Relaxed structures: InP/In0.625Ga0.375As on InP(110)

Each layer is strained to the substrate's lattice, and an alloy is one quasirandom cell.

A superlattice of the two layers (As32Ga12In52P32), relaxed in r2SCAN:
128
Lattice="8.3226 0 0 0 11.77 0 0 0 33.4741" pbc="T T T"
P 2.083 10.172 0.939
P 6.24 10.172 0.939
In 0 5.911 1.009
In 4.161 5.913 1.025
In 0 11.656 1.03
In 4.161 11.662 0.993
P 2.086 4.445 1.073
P 6.237 4.445 1.073
P 0 1.398 3.09
P 4.161 1.4 3.06
In 2.08 2.884 3.087
In 6.243 2.884 3.087
P 0 7.324 3.122
P 4.161 7.332 3.132
In 2.079 8.784 3.087
In 6.244 8.784 3.087
P 2.081 4.35 5.175
P 6.241 4.35 5.175
In 0 5.823 5.178
In 4.161 5.824 5.187
P 2.081 10.263 5.164
P 6.242 10.263 5.164
In 0 11.732 5.193
In 4.161 11.733 5.17
In 2.082 8.776 7.24
In 6.24 8.776 7.24
P 0 1.428 7.272
P 4.161 1.424 7.257
In 2.083 2.896 7.262
In 6.24 2.896 7.262
P 0 7.305 7.252
P 4.161 7.301 7.268
P 2.081 4.37 9.338
P 6.242 4.37 9.338
In 0 5.841 9.34
P 2.082 10.246 9.326
P 6.241 10.246 9.326
In 0 11.716 9.343
In 4.161 11.718 9.335
In 4.161 5.843 9.365
P 0 1.411 11.428
P 4.161 1.415 11.421
In 2.08 2.887 11.407
In 6.242 2.887 11.407
P 0 7.316 11.417
In 2.081 8.784 11.413
In 6.242 8.784 11.413
P 4.161 7.315 11.454
P 2.082 4.381 13.469
P 6.241 4.381 13.469
In 0 5.842 13.497
In 4.161 5.842 13.544
P 2.085 10.241 13.505
P 6.237 10.241 13.505
In 0 11.714 13.518
In 4.161 11.714 13.507
In 2.098 2.92 15.542
In 6.225 2.92 15.542
P 4.161 1.441 15.57
P 0 1.48 15.556
P 0 7.317 15.574
In 2.097 8.751 15.574
In 6.226 8.751 15.574
P 4.161 7.25 15.692
In 0 0.067 17.659
In 4.161 0.062 17.708
As 2.185 4.46 17.666
As 6.137 4.46 17.666
In 0 5.908 17.694
Ga 4.161 5.907 17.663
As 2.079 10.28 17.697
As 6.244 10.28 17.697
As 0 1.534 19.822
As 4.161 7.209 19.783
In 2.122 3.049 19.877
In 6.201 3.049 19.877
As 0 7.33 19.902
In 2.123 8.826 19.866
In 6.199 8.826 19.866
As 4.161 1.41 19.973
As 2.079 4.67 21.943
As 6.244 4.67 21.943
Ga 4.161 6.004 21.943
In 0 11.761 21.939
Ga 0 6.022 21.957
As 2.185 10.299 22.037
As 6.138 10.299 22.037
Ga 4.161 11.749 21.979
As 4.161 1.447 23.929
As 0 7.506 23.929
As 0 1.564 24.012
In 2.119 3.054 23.991
In 6.204 3.054 23.991
As 4.161 7.4 24.02
Ga 2.115 8.83 24.012
Ga 6.207 8.83 24.012
As 2.079 10.201 26.048
As 6.243 10.201 26.048
In 0 0.004 26.09
In 4.161 -0.001 26.112
As 2.189 4.536 26.131
As 6.134 4.536 26.131
In 0 5.984 26.095
Ga 4.161 5.973 26.081
As 0 1.528 28.221
As 4.161 7.23 28.205
In 2.122 3.051 28.296
In 6.201 3.051 28.296
As 0 7.336 28.342
In 2.118 8.83 28.282
In 6.204 8.83 28.282
As 4.161 1.399 28.353
Ga 4.161 5.995 30.334
In 0 0.016 30.35
Ga 4.161 -0.001 30.38
As 2.079 4.648 30.388
As 6.243 4.648 30.388
Ga 0 6.01 30.38
As 2.177 10.323 30.439
As 6.145 10.323 30.439
As 4.161 1.44 32.349
As 4.161 7.458 32.341
In 6.222 3.036 32.45
As 0 7.497 32.352
Ga 2.1 8.863 32.428
Ga 6.222 8.863 32.428
As 0 1.515 32.466
In 2.101 3.036 32.45
